Relaxed structures from a DFT study of a Ga vacancy near the interface of Al2O3 on GaN(0001)

They can include metastable forms and reference structures, such as a clean host or a free molecule. Learned potentials proposed many of the starting structures, and made any amorphous part.

A periodic cell (Al52Ga74H4N75O79, charge +2, net moment 1 μB), relaxed in r2SCAN:
284
Lattice="11.4785 0 0 -0.4415 11.47 0 -0.3313 -0.3754 23.6772" pbc="T T T"
N 2.511 4.002 0.047
N 7.858 5.491 0.035
N 0.793 10.084 0.039
N 8.736 2.456 0.107
N 10.945 4.784 0.116
N 6.959 8.555 0.147
N 6.538 0.17 0.23
N 0.33 1.684 0.185
N 4.746 6.257 0.174
N 1.677 7.057 0.236
N 3.905 9.367 0.175
N 10.037 7.83 0.298
N 9.151 10.888 0.283
Ga 5.157 1.479 0.654
Ga 2.152 2.194 0.676
Ga 7.352 3.733 0.655
Ga 4.301 4.451 0.683
Ga 6.549 6.744 0.726
Ga 2.542 10.626 0.727
Ga 8.299 0.732 0.84
Ga 10.471 3.007 0.753
Ga 1.218 5.238 0.774
Ga 9.572 6.001 0.79
Ga 3.479 7.57 0.771
Ga 0.338 8.354 0.821
Ga 5.665 9.828 0.81
Ga 10.964 11.334 0.785
Ga 8.68 9.086 0.876
N 4.246 4.245 2.616
N 5.187 1.434 2.66
N 2.1 2.197 2.662
N 10.502 2.969 2.715
N 7.404 3.722 2.673
N 1.217 5.262 2.732
N 6.736 6.849 2.664
N 3.266 7.729 2.685
N 2.534 10.635 2.705
N 10.953 11.372 2.736
N 8.29 0.692 2.775
N 9.615 6.012 2.752
N 0.344 8.332 2.767
N 8.722 9.097 2.808
N 5.647 9.865 2.759
Ga 3.43 0.949 3.335
Ga 5.681 3.191 3.343
Ga 6.517 0.191 3.365
Ga 0.345 1.691 3.353
Ga 8.737 2.476 3.366
Ga 2.498 3.97 3.37
Ga 10.936 4.739 3.383
Ga 7.863 5.46 3.378
Ga 1.627 7.021 3.412
Ga 10.047 7.802 3.387
Ga 6.952 8.615 3.425
Ga 3.883 9.41 3.389
Ga 0.793 10.113 3.397
Ga 9.183 10.891 3.394
N 6.521 0.181 5.318
N 3.423 0.943 5.299
N 0.345 1.693 5.315
N 8.742 2.47 5.327
N 5.652 3.219 5.294
N 2.53 3.983 5.318
N 10.946 4.747 5.34
N 7.855 5.51 5.319
N 1.651 7.04 5.349
N 10.057 7.807 5.341
N 3.867 9.372 5.329
N 0.782 10.106 5.345
N 9.186 10.884 5.345
N 6.968 8.599 5.356
N 4.76 6.299 5.55
Ga 5.186 1.441 5.95
Ga 4.304 4.456 5.919
Ga 11.389 -0.081 5.995
Ga 8.29 0.684 5.965
Ga 2.096 2.196 5.978
Ga 10.509 2.962 5.984
Ga 7.412 3.734 5.965
Ga 1.22 5.259 6.004
Ga 9.621 6.023 5.973
Ga 6.581 6.811 5.963
Ga 3.392 7.608 5.96
Ga 0.332 8.328 5.994
Ga 8.753 9.101 5.981
Ga 5.634 9.878 5.976
Ga 2.535 10.643 5.979
N 8.298 0.666 7.917
N 5.177 1.448 7.893
N 2.098 2.199 7.936
N 10.524 2.949 7.943
N 7.421 3.736 7.908
N 4.316 4.506 7.868
N 9.612 6.018 7.92
N 6.554 6.815 7.905
N 3.422 7.579 7.908
N 0.346 8.312 7.944
N 8.769 9.09 7.928
N 5.634 9.882 7.915
N 2.532 10.63 7.924
N -0.07 -0.097 7.95
N 1.219 5.258 7.965
Ga 5.643 3.228 8.511
Ga 4.773 6.3 8.491
Ga 6.985 8.62 8.532
Ga 6.517 0.203 8.565
Ga 3.427 0.93 8.592
Ga 0.353 1.665 8.642
Ga 8.745 2.446 8.553
Ga 2.572 3.975 8.554
Ga 10.908 4.743 8.595
Ga 7.854 5.521 8.574
Ga 1.673 7.054 8.591
Ga 10.068 7.784 8.601
Ga 3.865 9.368 8.553
Ga 0.791 10.081 8.626
Ga 9.2 10.878 8.59
N 5.635 3.254 10.429
N 4.785 6.321 10.408
N 6.494 0.252 10.504
N 3.402 0.923 10.538
N 8.747 2.446 10.485
N 2.606 3.976 10.505
N 7.818 5.533 10.526
N 10.072 7.75 10.546
N 6.991 8.669 10.454
N 3.855 9.376 10.481
N 9.227 10.883 10.531
N 0.35 1.633 10.628
N 10.878 4.742 10.559
N 1.7 7.03 10.562
N 0.804 10.015 10.582
Ga 1.225 5.217 11.019
Ga 7.395 3.72 11.06
Ga 4.379 4.559 11.081
Ga 6.511 6.871 11.088
Ga 3.49 7.59 11.099
Ga 8.774 9.112 11.114
Ga 5.632 9.929 11.079
Ga 8.281 0.672 11.191
Ga 5.145 1.524 11.179
Ga 2.126 2.214 11.215
Ga 10.479 2.929 11.163
Ga 2.537 10.613 11.224
Ga 9.537 6.021 11.3
Ga 0.338 8.238 11.277
Ga -0.507 11.275 11.323
H 8.328 0.575 12.722
O 1.107 5.036 12.84
O 6.592 7.395 12.841
O 4.782 1.945 12.942
O 7.321 3.356 12.87
O 4.792 4.786 12.909
O 3.895 7.513 12.887
O 9.082 8.963 12.93
O 5.33 10.013 12.881
O 1.837 2.457 13.038
O 10.399 3.008 13.085
O 9.04 6.131 13.14
O -0.245 10.713 13.103
O 2.553 10.829 13.09
O 0.229 7.851 13.162
Al 8.148 7.675 13.685
Al 5.608 3.31 13.752
Al 0.515 3.6 13.804
Al 5.302 8.401 13.82
Al 8.729 2.91 13.899
Al 4.047 6.072 13.918
Al 0.851 6.385 13.952
Al 4.156 10.916 13.954
Al 10.573 9.202 14.096
Al 1.138 11.128 14.329
Al 2.854 2.393 14.516
O 8.662 1.329 14.742
O -0.273 5.231 14.834
O 2.448 6.195 14.753
Al 9.354 5.74 14.926
O 6.968 8.635 14.856
O 5.549 0.486 15.008
O 4.127 3.6 14.983
O 4.255 9.436 14.975
O 5.089 6.869 15.066
O 9.646 7.632 15.102
O 3.069 0.729 15.196
O 0.436 0.773 15.207
O 6.665 2.984 15.219
O 8.979 4.027 15.188
O 0.707 9.599 15.229
O 9.445 10.258 15.224
O 1.379 3.139 15.349
Al 10.157 0.515 15.382
Al 7.036 1.181 15.594
O 7.538 5.959 15.653
Al 7.96 9.656 15.948
Al 6.506 7.331 16.135
Al 7.458 4.237 16.283
Al 4.513 0.851 16.5
Al 2.448 6.516 16.495
Al 0.636 2.009 16.645
Al -0.128 5.118 16.643
O 7.257 11.109 16.565
Al 4.33 3.97 16.715
Al 4.086 9.18 16.666
O 10.326 1.511 16.825
O 0.748 6.599 16.829
O 2.621 8.228 16.851
Al 0.968 9.034 16.884
O 9.746 5.837 16.963
Al 9.608 7.621 17.03
O 7.963 8.285 17.087
O 6.151 1.46 17.207
O 3.804 2.373 17.265
O 5.908 4.54 17.349
O 3.204 5.215 17.412
O 5.334 8.068 17.356
O 10.75 8.913 17.436
O 0.07 3.615 17.512
O 3.987 10.77 17.467
O 8.492 3.839 17.773
Al 9.513 2.459 18.035
Al 7.13 0.374 18.083
O 1.519 1.417 18.134
O 1.546 9.841 18.464
Al 9.054 5.372 18.7
O 8.482 1.184 18.767
Al 3.269 2.312 18.947
O 9.683 7.223 19.009
Al 5.067 7.683 19.064
Al 10.271 9.324 19.112
Al 1.533 -0.027 19.195
Al 5.88 4.639 19.172
O 5.903 10.798 19.258
O -0.631 11.039 19.297
Al 0.303 3.48 19.377
O 2.137 3.68 19.389
Al 2.914 5.33 19.368
O 4.638 6.015 19.424
O 1.651 6.646 19.44
O 3.744 8.817 19.445
O 8.684 10.131 19.376
Al 4.092 10.659 19.364
O 10.548 2.215 19.484
O 10.69 4.966 19.469
O 3.388 0.601 19.602
Al 1.933 8.45 19.647
Al 9.862 0.512 19.682
O 4.803 3.271 19.655
O 7.516 5.213 19.701
Al -0.213 6.677 19.828
O 6.492 8.098 19.944
Al 7.111 9.692 19.867
O 0.101 8.513 20.085
O 1.575 -0.286 21.137
O 6.727 2.074 21.335
O 0.515 3.611 21.308
O 3.025 5.155 21.306
O 3.98 10.63 21.33
O 9.33 0.637 21.418
Al 5.233 2.93 21.516
O 5.795 4.764 21.542
O 2.031 8.641 21.473
O 3.407 2.285 21.552
O 8.947 3.857 21.577
Al 7.591 5.129 21.625
O 10.782 6.325 21.571
O 7.234 9.762 21.641
Al 3.16 0.458 21.661
O 8.014 6.916 21.731
Al 2.222 3.639 21.818
O 4.828 7.637 21.755
O 10.022 9.263 21.757
Al 0.469 9.588 21.758
Al 8.342 2.131 21.888
Al 10.594 4.52 21.896
Al 6.628 8.071 21.874
Al 4.472 5.895 21.959
Al 3.661 9.005 21.987
Al 9.62 7.528 22.143
Al 8.761 10.481 22.135
H -0.026 1.288 22.84
H 6.244 -0.235 22.885
H 1.329 6.706 22.892
N 3.089 0.511 23.649
N 5.266 2.853 23.634

A periodic cell (Al52Ga74H4N75O79, net moment 3 μB), relaxed in r2SCAN:
284
Lattice="11.4785 0 0 -0.4415 11.47 0 -0.3313 -0.3754 23.6772" pbc="T T T"
N 7.862 5.493 0.028
N 0.798 10.083 0.039
N 8.742 2.455 0.106
N 2.518 4.003 0.064
N 10.952 4.784 0.124
N 6.962 8.557 0.142
N 6.542 0.173 0.232
N 0.337 1.684 0.19
N 4.751 6.258 0.161
N 1.692 7.057 0.249
N 3.91 9.359 0.19
N 10.046 7.83 0.294
N 9.156 10.886 0.284
Ga 5.162 1.485 0.671
Ga 2.159 2.195 0.7
Ga 7.356 3.736 0.666
Ga 4.312 4.467 0.717
Ga 2.551 10.621 0.749
Ga 8.303 0.731 0.85
Ga 10.476 3.006 0.767
Ga 1.225 5.243 0.797
Ga 9.572 6.002 0.804
Ga 6.546 6.745 0.754
Ga 3.499 7.556 0.84
Ga 0.35 8.349 0.836
Ga 5.67 9.828 0.826
Ga 10.969 11.332 0.798
Ga 8.682 9.08 0.887
N 4.257 4.283 2.633
N 5.192 1.442 2.663
N 2.103 2.2 2.672
N 10.504 2.97 2.72
N 7.406 3.723 2.67
N 1.218 5.264 2.741
N 6.712 6.843 2.67
N 3.333 7.669 2.73
N 2.542 10.636 2.713
N 10.957 11.372 2.74
N 8.293 0.694 2.778
N 9.614 6.011 2.755
N 0.346 8.329 2.772
N 8.723 9.099 2.81
N 5.651 9.869 2.763
Ga 3.434 0.948 3.343
Ga 5.673 3.212 3.349
Ga 6.515 0.19 3.372
Ga 0.35 1.693 3.361
Ga 8.735 2.481 3.373
Ga 2.518 3.984 3.374
Ga 10.94 4.746 3.39
Ga 7.843 5.475 3.378
Ga 1.673 7.03 3.41
Ga 10.051 7.803 3.391
Ga 6.945 8.595 3.422
Ga 3.883 9.368 3.388
Ga 0.801 10.109 3.402
Ga 9.184 10.888 3.4
N 6.52 0.185 5.321
N 3.424 0.945 5.303
N 0.346 1.694 5.319
N 8.741 2.472 5.329
N 5.651 3.222 5.297
N 2.531 3.984 5.321
N 10.944 4.748 5.344
N 7.855 5.512 5.319
N 10.058 7.809 5.342
N 3.867 9.375 5.333
N 0.784 10.108 5.347
N 9.186 10.886 5.348
N 1.651 7.044 5.351
N 6.969 8.601 5.354
N 4.757 6.302 5.489
Ga 4.311 4.488 5.902
Ga 6.55 6.806 5.938
Ga 3.414 7.591 5.939
Ga 11.392 -0.082 5.995
Ga 8.29 0.684 5.967
Ga 5.187 1.447 5.953
Ga 2.101 2.201 5.978
Ga 10.509 2.963 5.984
Ga 7.409 3.738 5.964
Ga 1.223 5.264 5.998
Ga 9.616 6.025 5.971
Ga 0.338 8.325 5.991
Ga 8.749 9.098 5.979
Ga 5.633 9.876 5.971
Ga 2.541 10.64 5.978
N 8.293 0.671 7.919
N 5.175 1.452 7.898
N 2.095 2.202 7.937
N 10.518 2.953 7.944
N 7.415 3.74 7.909
N 4.312 4.508 7.864
N 9.609 6.022 7.92
N 6.55 6.819 7.896
N 3.418 7.585 7.903
N 0.344 8.316 7.944
N 8.766 9.095 7.928
N 5.632 9.886 7.915
N 2.531 10.635 7.926
N -0.075 -0.093 7.951
N 1.216 5.262 7.966
Ga 8.738 2.452 8.548
Ga 5.634 3.236 8.506
Ga 2.571 3.981 8.543
Ga 4.767 6.305 8.471
Ga 6.979 8.621 8.518
Ga 3.861 9.37 8.543
Ga 6.512 0.207 8.562
Ga 3.422 0.935 8.587
Ga 0.349 1.671 8.632
Ga 10.904 4.749 8.584
Ga 7.844 5.53 8.56
Ga 1.674 7.06 8.578
Ga 10.065 7.79 8.589
Ga 0.789 10.086 8.616
Ga 9.195 10.883 8.582
N 5.631 3.257 10.432
N 4.781 6.325 10.401
N 6.989 8.67 10.449
N 6.486 0.255 10.509
N 3.399 0.929 10.541
N 8.74 2.454 10.485
N 2.601 3.978 10.504
N 7.815 5.536 10.522
N 10.069 7.756 10.543
N 3.853 9.38 10.483
N 9.217 10.89 10.529
N 0.346 1.638 10.628
N 10.875 4.746 10.558
N 1.696 7.033 10.562
N 0.801 10.022 10.58
Ga 1.225 5.219 11.004
Ga 10.475 2.93 11.145
Ga 7.392 3.722 11.051
Ga 4.377 4.564 11.065
Ga 6.509 6.872 11.066
Ga 3.49 7.589 11.083
Ga 8.773 9.113 11.094
Ga 5.632 9.926 11.062
Ga 8.28 0.672 11.182
Ga 5.144 1.526 11.173
Ga 2.123 2.217 11.203
Ga 2.538 10.615 11.209
Ga 9.535 6.023 11.276
Ga 0.339 8.241 11.255
Ga -0.511 11.274 11.3
H 8.313 0.616 12.716
O 1.104 5.033 12.836
O 6.583 7.387 12.832
O 4.783 1.948 12.948
O 7.316 3.373 12.875
O 4.773 4.786 12.909
O 3.881 7.51 12.886
O 9.074 8.967 12.923
O 5.337 9.999 12.877
O 1.835 2.458 13.042
O 10.396 3.006 13.082
O 9.034 6.134 13.135
O -0.248 10.713 13.095
O 2.558 10.84 13.093
O 0.225 7.859 13.163
Al 5.604 3.319 13.743
Al 8.141 7.675 13.661
Al 0.512 3.594 13.791
Al 5.296 8.384 13.804
Al 8.728 2.906 13.884
Al 4.026 6.069 13.915
Al 0.838 6.383 13.937
Al 4.168 10.895 13.938
Al 10.57 9.206 14.071
Al 1.133 11.145 14.305
Al 2.85 2.407 14.518
O 8.652 1.336 14.752
O -0.288 5.237 14.826
O 2.427 6.203 14.76
Al 9.34 5.739 14.914
O 6.965 8.623 14.852
O 5.534 0.473 15.009
O 4.118 3.612 14.992
O 4.251 9.422 14.971
O 5.082 6.859 15.06
O 9.65 7.628 15.102
O 0.418 0.79 15.172
O 3.044 0.752 15.219
O 6.647 2.982 15.226
O 8.975 4.02 15.183
O 0.714 9.632 15.233
O 9.442 10.249 15.218
Al 10.145 0.506 15.367
O 1.363 3.151 15.357
Al 7.021 1.179 15.589
O 7.528 5.945 15.651
Al 7.959 9.644 15.942
Al 6.5 7.321 16.124
Al 7.459 4.225 16.288
Al 4.497 0.845 16.497
Al 2.42 6.498 16.507
Al 0.628 1.979 16.632
Al -0.158 5.07 16.631
O 7.25 11.097 16.557
Al 4.342 3.97 16.722
Al 4.07 9.163 16.661
O 10.327 1.444 16.841
O 2.587 8.222 16.846
O 0.744 6.505 16.9
Al 0.977 9.106 16.89
O 9.729 5.83 16.958
Al 9.621 7.616 17.02
O 7.969 8.275 17.082
O 6.144 1.445 17.206
O 3.812 2.375 17.276
O 5.327 8.058 17.348
O 5.92 4.531 17.367
O 3.227 5.22 17.414
O 10.768 8.908 17.434
O -0.008 3.559 17.505
O 3.976 10.758 17.458
O 8.501 3.823 17.771
Al 9.555 2.46 18.025
Al 7.141 0.371 18.077
O 1.51 1.397 18.117
O 1.555 9.86 18.475
Al 9.058 5.365 18.693
O 8.49 1.19 18.758
Al 3.291 2.321 18.963
O 9.695 7.229 19.001
Al 5.069 7.681 19.063
Al 10.268 9.306 19.117
Al 1.53 -0.018 19.208
Al 5.889 4.64 19.197
O 2.13 3.68 19.348
O 5.902 10.798 19.251
O -0.632 11.024 19.31
Al 0.304 3.474 19.382
O 10.704 4.966 19.442
Al 2.923 5.324 19.37
O 4.644 6.015 19.423
O 3.744 8.815 19.421
O 8.678 10.125 19.351
Al 4.088 10.656 19.359
O 10.559 2.2 19.5
O 1.671 6.646 19.458
O 3.392 0.605 19.598
Al 9.859 0.504 19.678
O 4.804 3.272 19.665
O 7.533 5.212 19.701
Al 1.941 8.45 19.651
Al -0.199 6.67 19.816
O 6.497 8.098 19.935
Al 7.11 9.691 19.864
O 0.112 8.506 20.079
O 1.578 -0.28 21.14
O 6.734 2.085 21.331
O 0.528 3.625 21.305
O 3.04 5.136 21.298
O 3.975 10.622 21.326
O 9.323 0.629 21.412
O 3.401 2.285 21.547
Al 5.239 2.936 21.544
O 5.803 4.771 21.523
O 2.039 8.651 21.471
O 8.961 3.856 21.575
Al 7.602 5.131 21.644
O 10.781 6.318 21.557
O 7.24 9.762 21.633
Al 3.163 0.457 21.68
O 8.021 6.922 21.723
O 4.828 7.642 21.741
O 10.025 9.262 21.742
Al 0.475 9.591 21.769
Al 8.347 2.132 21.894
Al 2.228 3.641 21.855
Al 10.604 4.519 21.92
Al 6.631 8.072 21.884
Al 4.475 5.897 21.969
Al 3.663 9.003 22.015
Al 9.628 7.525 22.146
Al 8.764 10.478 22.143
H -0.017 1.287 22.846
H 6.247 -0.232 22.888
H 1.362 6.708 22.906
N 5.266 2.859 23.63
N 3.094 0.509 23.654

A periodic cell (Al52Ga74H4N75O79, charge +1, net moment 4 μB), relaxed in r2SCAN:
284
Lattice="11.4785 0 0 -0.4415 11.47 0 -0.3313 -0.3754 23.6772" pbc="T T T"
N 2.514 4 0.05
N 7.865 5.489 0.027
N 0.795 10.084 0.035
N 8.739 2.455 0.103
N 10.95 4.783 0.114
N 6.963 8.557 0.139
N 6.541 0.17 0.228
N 0.333 1.683 0.183
N 4.75 6.257 0.176
N 1.68 7.056 0.232
N 3.908 9.367 0.174
N 10.042 7.829 0.291
N 9.154 10.887 0.279
Ga 5.16 1.479 0.658
Ga 2.155 2.192 0.682
Ga 7.356 3.733 0.656
Ga 4.305 4.449 0.687
Ga 6.56 6.745 0.723
Ga 2.545 10.626 0.731
Ga 8.302 0.731 0.842
Ga 10.474 3.006 0.756
Ga 1.221 5.237 0.779
Ga 9.577 6 0.792
Ga 3.482 7.571 0.772
Ga 0.341 8.354 0.822
Ga 5.669 9.827 0.812
Ga 10.966 11.333 0.787
Ga 8.684 9.084 0.875
N 4.244 4.239 2.616
N 5.189 1.435 2.658
N 2.101 2.195 2.662
N 10.503 2.969 2.714
N 7.405 3.724 2.669
N 1.22 5.262 2.732
N 9.621 6.012 2.749
N 6.761 6.857 2.654
N 3.26 7.733 2.682
N 2.535 10.635 2.703
N 10.955 11.372 2.733
N 8.292 0.692 2.773
N 0.344 8.333 2.764
N 8.726 9.099 2.804
N 5.649 9.865 2.757
Ga 3.431 0.949 3.341
Ga 5.683 3.192 3.35
Ga 6.519 0.192 3.371
Ga 0.345 1.691 3.358
Ga 8.737 2.477 3.371
Ga 2.498 3.969 3.376
Ga 10.938 4.738 3.388
Ga 7.868 5.46 3.381
Ga 1.626 7.022 3.417
Ga 10.049 7.802 3.391
Ga 6.957 8.618 3.429
Ga 3.885 9.411 3.395
Ga 0.794 10.114 3.401
Ga 9.185 10.892 3.399
N 6.521 0.181 5.317
N 3.424 0.942 5.299
N 0.345 1.692 5.314
N 8.741 2.471 5.326
N 5.651 3.22 5.294
N 2.53 3.983 5.319
N 10.946 4.747 5.34
N 7.856 5.511 5.318
N 1.653 7.04 5.348
N 10.058 7.807 5.339
N 3.869 9.371 5.33
N 0.784 10.106 5.344
N 9.186 10.884 5.345
N 6.968 8.6 5.355
N 4.758 6.298 5.554
Ga 4.304 4.455 5.926
Ga 11.39 -0.083 5.999
Ga 8.291 0.683 5.971
Ga 5.187 1.44 5.957
Ga 2.097 2.194 5.982
Ga 10.509 2.961 5.988
Ga 7.412 3.733 5.97
Ga 1.22 5.259 6.008
Ga 9.622 6.023 5.977
Ga 6.581 6.811 5.965
Ga 3.393 7.608 5.968
Ga 0.334 8.328 5.998
Ga 8.755 9.101 5.986
Ga 5.636 9.877 5.982
Ga 2.536 10.642 5.984
N -0.074 -0.095 7.95
N 8.293 0.67 7.918
N 5.175 1.451 7.897
N 2.095 2.201 7.936
N 10.519 2.952 7.943
N 7.416 3.739 7.91
N 4.313 4.508 7.871
N 9.61 6.021 7.92
N 6.551 6.818 7.905
N 3.419 7.583 7.911
N 0.345 8.314 7.944
N 8.767 9.093 7.928
N 5.632 9.885 7.917
N 2.531 10.633 7.925
N 1.216 5.261 7.966
Ga 5.638 3.231 8.515
Ga 4.769 6.304 8.491
Ga 6.982 8.625 8.531
Ga 6.513 0.208 8.569
Ga 3.422 0.934 8.592
Ga 0.348 1.668 8.638
Ga 8.741 2.45 8.553
Ga 2.567 3.977 8.553
Ga 10.903 4.746 8.592
Ga 7.849 5.525 8.572
Ga 1.669 7.058 8.591
Ga 10.065 7.789 8.597
Ga 3.862 9.374 8.555
Ga 0.788 10.086 8.623
Ga 9.196 10.883 8.589
N 5.631 3.256 10.434
N 4.781 6.324 10.409
N 6.487 0.255 10.511
N 3.399 0.927 10.541
N 8.741 2.453 10.486
N 2.602 3.978 10.506
N 7.815 5.535 10.526
N 10.069 7.755 10.545
N 6.99 8.67 10.455
N 3.853 9.379 10.486
N 9.217 10.889 10.531
N 0.346 1.637 10.627
N 10.876 4.745 10.56
N 1.697 7.032 10.565
N 0.801 10.021 10.581
Ga 1.225 5.218 11.012
Ga 7.394 3.72 11.057
Ga 4.378 4.561 11.074
Ga 6.511 6.871 11.079
Ga 3.49 7.59 11.093
Ga 8.775 9.113 11.102
Ga 5.634 9.927 11.07
Ga 8.281 0.671 11.189
Ga 5.143 1.524 11.179
Ga 2.123 2.214 11.207
Ga 10.476 2.929 11.152
Ga 2.536 10.614 11.215
Ga 9.537 6.022 11.284
Ga 0.339 8.241 11.263
Ga -0.51 11.274 11.308
H 8.313 0.612 12.721
O 1.107 5.034 12.839
O 6.587 7.389 12.838
O 4.776 1.952 12.948
O 7.318 3.368 12.876
O 4.782 4.789 12.91
O 3.885 7.511 12.89
O 9.077 8.968 12.928
O 5.337 10.003 12.881
O 1.834 2.456 13.039
O 10.398 3.007 13.084
O 9.036 6.134 13.136
O -0.247 10.715 13.1
O 2.557 10.838 13.092
O 0.226 7.857 13.164
Al 5.606 3.319 13.745
Al 8.144 7.677 13.67
Al 0.514 3.595 13.794
Al 5.298 8.389 13.81
Al 8.73 2.906 13.889
Al 4.033 6.07 13.919
Al 0.843 6.385 13.941
Al 4.165 10.901 13.942
Al 10.572 9.208 14.078
Al 1.135 11.141 14.313
Al 2.855 2.402 14.511
O 8.657 1.335 14.753
O -0.284 5.238 14.83
O 2.433 6.202 14.761
Al 9.345 5.739 14.914
O 6.966 8.628 14.855
O 5.539 0.477 15.007
O 4.119 3.613 14.987
O 4.251 9.426 14.972
O 5.083 6.862 15.066
O 9.648 7.629 15.103
O 3.053 0.747 15.212
O 0.426 0.784 15.188
O 6.65 2.984 15.225
O 8.977 4.023 15.185
O 0.714 9.622 15.232
O 9.445 10.253 15.224
Al 10.15 0.51 15.374
O 1.371 3.148 15.353
Al 7.026 1.18 15.589
O 7.534 5.951 15.653
Al 7.96 9.649 15.944
Al 6.503 7.325 16.127
Al 7.459 4.23 16.282
Al 4.502 0.848 16.494
Al 2.429 6.505 16.505
Al 0.633 1.993 16.635
Al -0.147 5.088 16.634
O 7.251 11.101 16.56
Al 4.336 3.972 16.716
Al 4.076 9.169 16.661
O 10.329 1.471 16.838
O 0.746 6.538 16.881
O 2.6 8.224 16.853
Al 0.976 9.083 16.887
O 9.736 5.832 16.965
Al 9.617 7.618 17.018
O 7.968 8.281 17.087
O 6.144 1.451 17.206
O 3.809 2.376 17.269
O 5.914 4.537 17.357
O 3.218 5.218 17.419
O 5.33 8.063 17.352
O 10.764 8.907 17.435
O 0.026 3.583 17.51
O 3.978 10.762 17.46
O 8.495 3.829 17.772
Al 9.534 2.458 18.029
Al 7.135 0.372 18.076
O 1.516 1.411 18.129
O 1.554 9.855 18.472
Al 9.056 5.368 18.694
O 8.484 1.186 18.762
Al 3.276 2.316 18.95
O 9.691 7.228 19.009
Al 5.068 7.681 19.061
Al 10.268 9.31 19.113
Al 1.53 -0.021 19.202
Al 5.886 4.639 19.178
O 5.902 10.797 19.252
O -0.632 11.028 19.302
Al 0.302 3.474 19.377
O 2.133 3.68 19.374
Al 2.921 5.327 19.367
O 4.644 6.015 19.43
O 3.746 8.816 19.439
O 8.682 10.127 19.364
Al 4.089 10.658 19.356
O 10.552 2.205 19.493
O 10.695 4.963 19.461
O 1.664 6.646 19.455
O 3.391 0.605 19.601
Al 1.938 8.45 19.647
Al 9.86 0.505 19.676
O 4.803 3.274 19.66
O 7.523 5.212 19.701
Al -0.203 6.673 19.819
O 6.493 8.098 19.94
Al 7.11 9.692 19.861
O 0.109 8.51 20.082
O 1.577 -0.28 21.138
O 6.731 2.078 21.331
O 0.521 3.613 21.305
O 3.033 5.146 21.306
O 3.981 10.629 21.325
O 9.327 0.632 21.412
Al 5.237 2.932 21.524
O 5.801 4.766 21.541
O 2.036 8.648 21.471
O 3.407 2.285 21.55
O 8.954 3.855 21.574
Al 7.598 5.128 21.629
O 10.786 6.322 21.563
O 7.237 9.763 21.634
Al 3.163 0.459 21.665
O 8.018 6.917 21.725
O 10.023 9.262 21.747
Al 2.224 3.638 21.829
O 4.83 7.637 21.753
Al 0.472 9.59 21.757
Al 8.346 2.13 21.886
Al 10.6 4.519 21.9
Al 6.632 8.072 21.873
Al 4.476 5.894 21.961
Al 3.665 9.007 21.99
Al 9.626 7.526 22.138
Al 8.762 10.479 22.134
H -0.022 1.288 22.838
H 6.247 -0.234 22.883
H 1.329 6.703 22.889
N 3.092 0.511 23.648
N 5.269 2.853 23.63
